Relaxed structures: I41/amd YPO4(100) on I41/amd GdVO4(100)

1 cell of YPO4(100) on 1 of GdVO4(100), with [001] along [001]; the film is strained by +4.9% and +4.3% in the plane and −2.1% along its normal. The learned potential PET-MAD placed the film on the substrate, for up to three pairs of terminations. DFT then relaxed up to 6 Å on each side of the interface, with the rest of the substrate held and the rest of the film rigid, and the same atoms of each slab alone.

The interface (12 Gd, 96 O, 12 P, 12 V and 12 Y atoms), relaxed in r2SCAN+rVV10:
144
Lattice="6.3167 0 0 0 7.1589 0 0 0 53.76" pbc="T T F"
O 5.899 0 6.643
O 5.159 3.576 6.642
O 3.599 1.302 7.774
O 1.143 2.271 7.773
V 0.002 3.577 7.826
O 1.143 4.884 7.769
O 3.602 5.85 7.772
V 4.741 7.156 7.829
Gd 3.21 3.575 7.959
Gd 1.531 7.156 7.958
O 5.246 3.579 9.2
O 5.814 7.153 9.202
O 2.688 3.58 10.125
O 2.052 7.155 10.126
V 3.167 0 11.431
O 4.253 1.313 11.44
O 0.488 2.265 11.44
V 1.573 3.579 11.43
Gd 4.745 3.579 11.417
O 0.484 4.891 11.441
O 4.253 5.845 11.444
Gd 6.313 7.158 11.419
O 2.066 0 12.729
O 2.671 3.579 12.729
O 5.83 0 13.677
O 5.225 3.579 13.677
Gd 1.579 0 14.993
V 4.737 0 14.993
O 3.646 1.316 14.993
O 1.092 2.263 14.993
V 0 3.579 14.993
Gd 3.158 3.579 14.993
O 1.092 4.895 14.993
O 3.646 5.843 14.993
O 5.83 0 16.309
O 5.225 3.579 16.309
O 2.066 0 17.256
O 2.671 3.579 17.256
Gd 0 0 18.572
V 3.158 0 18.572
O 4.25 1.316 18.572
O 0.487 2.263 18.572
V 1.579 3.579 18.572
Gd 4.737 3.579 18.572
O 0.487 4.895 18.572
O 4.25 5.843 18.572
O 2.066 0 19.888
O 2.671 3.579 19.888
O 5.83 0 20.836
O 5.225 3.579 20.836
Gd 1.577 0 22.149
V 4.738 0 22.149
O 3.647 1.311 22.149
O 1.09 2.268 22.149
V 0 3.579 22.149
Gd 3.161 3.579 22.149
O 1.09 4.89 22.15
O 3.647 5.848 22.149
O 5.827 0 23.464
O 5.228 3.579 23.464
O 2.062 0 24.412
O 2.675 3.579 24.412
V 3.134 0 25.727
Gd 6.276 0 25.743
O 4.224 1.313 25.71
O 0.514 2.266 25.71
V 1.603 3.579 25.727
Gd 4.778 3.579 25.743
O 0.514 4.892 25.71
O 4.224 5.846 25.71
O 2.002 0 27.025
O 2.736 3.579 27.025
O 5.667 -0.001 27.988
O 5.387 3.579 27.988
Y 1.518 -0.001 29.211
P 4.686 -0.001 29.188
O 3.727 1.219 29.194
O 1.01 2.359 29.194
P 0.052 3.579 29.188
Y 3.219 3.579 29.211
O 1.011 4.798 29.194
O 3.727 5.939 29.194
O 5.702 -0.001 30.376
O 5.352 3.579 30.376
O 2.159 -0.001 31.381
O 2.579 3.579 31.381
Y 6.315 0 32.564
O 4.135 1.218 32.564
O 0.603 2.361 32.564
P 1.565 3.579 32.564
Y 4.739 3.579 32.564
O 0.602 4.797 32.563
O 4.135 5.94 32.564
P 3.172 7.158 32.564
O 2.571 3.58 33.755
O 2.167 7.157 33.755
O 5.729 0 34.742
O 5.325 3.578 34.742
O 3.759 1.218 35.928
O 0.979 2.359 35.927
P 0.019 3.579 35.928
Y 3.163 3.578 35.929
O 0.977 4.8 35.929
O 3.76 5.938 35.93
Y 1.575 7.158 35.929
P 4.718 7.158 35.928
O 5.729 0 37.114
O 5.325 3.578 37.114
O 2.571 3.579 38.102
O 2.167 7.158 38.102
O 4.135 1.22 39.289
O 0.602 2.359 39.29
P 1.56 3.579 39.288
Y 4.733 3.578 39.288
O 0.6 4.798 39.288
O 4.137 5.939 39.287
Y 0.004 7.157 39.288
P 3.178 7.158 39.288
O 2.571 3.58 40.474
O 2.167 7.157 40.474
O 5.729 0 41.462
O 5.325 3.578 41.462
Y 1.603 0.002 42.656
O 3.776 1.218 42.658
O 0.96 2.359 42.659
Y 3.134 3.58 42.655
P 6.316 3.579 42.663
O 0.959 4.799 42.66
O 3.778 5.938 42.66
P 4.737 7.158 42.661
O 5.766 0.002 43.841
O 5.286 3.577 43.842
O 2.476 3.578 44.81
O 2.261 7.157 44.809
Y 4.572 3.578 45.975
Y 0.162 7.157 45.972
O 4.221 1.207 46.092
O 0.514 2.369 46.09
P 1.517 3.577 46.083
O 0.512 4.782 46.09
O 4.223 5.951 46.09
P 3.218 7.158 46.084
O 2.564 3.579 47.182
O 2.17 7.156 47.181

The strained slab of I41/amd YPO4(100) alone (48 O, 12 P and 12 Y atoms), relaxed in r2SCAN+rVV10:
72
Lattice="6.3167 0 0 0 7.1589 0 0 0 33.6" pbc="T T F"
O 5.323 3.578 7.233
O 5.732 7.158 7.233
O 3.676 1.205 8.318
O 1.062 2.371 8.317
P 0.059 3.578 8.33
O 1.062 4.785 8.317
O 3.677 5.95 8.317
P 4.679 7.157 8.33
Y 3.323 3.578 8.432
Y 1.415 7.158 8.432
O 5.427 3.578 9.605
O 5.629 7.157 9.605
O 2.607 3.577 10.566
O 2.132 7.156 10.566
O 4.118 1.217 11.748
O 0.621 2.357 11.748
P 1.58 3.577 11.748
O 0.62 4.797 11.749
O 4.119 5.936 11.748
P 3.159 7.156 11.748
Y 4.761 3.575 11.758
Y 6.295 7.155 11.758
O 2.572 3.577 12.946
O 2.168 7.155 12.947
O 5.326 3.576 13.934
O 5.73 7.156 13.934
O 3.76 1.216 15.12
O 0.98 2.356 15.119
P 0.02 3.576 15.12
Y 3.164 3.575 15.12
O 0.978 4.797 15.121
O 3.761 5.936 15.122
Y 1.576 7.155 15.121
P 4.719 7.155 15.12
O 5.326 3.575 16.306
O 5.73 7.157 16.306
O 2.572 3.577 17.294
O 2.168 7.155 17.294
O 4.136 1.218 18.481
O 0.603 2.356 18.482
P 1.561 3.576 18.48
Y 4.734 3.576 18.48
O 0.601 4.795 18.48
O 4.138 5.936 18.479
Y 0.005 7.155 18.48
P 3.179 7.156 18.48
O 2.572 3.577 19.665
O 2.168 7.155 19.666
O 5.326 3.576 20.653
O 5.73 7.156 20.653
O 3.777 1.216 21.85
Y 3.135 3.578 21.847
Y 1.604 7.158 21.848
O 0.961 2.357 21.851
P 0 3.576 21.855
O 0.96 4.797 21.852
O 3.779 5.935 21.852
P 4.738 7.156 21.853
O 5.767 -0.001 23.033
O 5.287 3.574 23.033
O 2.477 3.576 24.001
O 2.262 7.155 24
Y 4.573 3.576 25.166
Y 0.163 7.155 25.164
O 4.222 1.204 25.283
O 0.515 2.367 25.282
P 1.518 3.575 25.275
O 0.513 4.78 25.282
O 4.224 5.948 25.282
P 3.219 7.155 25.276
O 2.565 3.576 26.374
O 2.171 7.153 26.373
